Relaxed crystal structures

La3Hg (P63/mmc), relaxed in r2SCAN:
{"group": "P6_3/mmc", "cell": {"a": 7.27, "c": 5.536}, "sites": [["La", "6h", 0.8202, 0.6404, 0.25], ["Hg", "2c", "1/3", "2/3", 0.25]]}

La3Hg (P63/mmc), relaxed in PBEsol:
{"group": "P6_3/mmc", "cell": {"a": 7.093, "c": 5.452}, "sites": [["La", "6h", 0.8216, 0.6432, 0.25], ["Hg", "2c", "1/3", "2/3", 0.25]]}

Co (P63/mmc), no spin, relaxed in r2SCAN:
{"group": "P6_3/mmc", "cell": {"a": 2.424, "c": 3.911}, "sites": [["Co", "2c", "1/3", "2/3", 0.25]]}

Co3Si (P63/mmc), no spin, relaxed in r2SCAN:
{"group": "P6_3/mmc", "cell": {"a": 4.892, "c": 3.91}, "sites": [["Co", "6h", 0.8335, 0.667, 0.25], ["Si", "2c", "1/3", "2/3", 0.25]]}

Ti3Zn (P63/mmc), relaxed in r2SCAN:
{"group": "P6_3/mmc", "cell": {"a": 5.664, "c": 4.672}, "sites": [["Ti", "6h", 0.8292, 0.6584, 0.25], ["Zn", "2c", "1/3", "2/3", 0.25]]}

Ti3Zn (P63/mmc), no spin, relaxed in r2SCAN:
{"group": "P6_3/mmc", "cell": {"a": 5.648, "c": 4.666}, "sites": [["Ti", "6h", 0.8287, 0.6574, 0.25], ["Zn", "2c", "1/3", "2/3", 0.25]]}
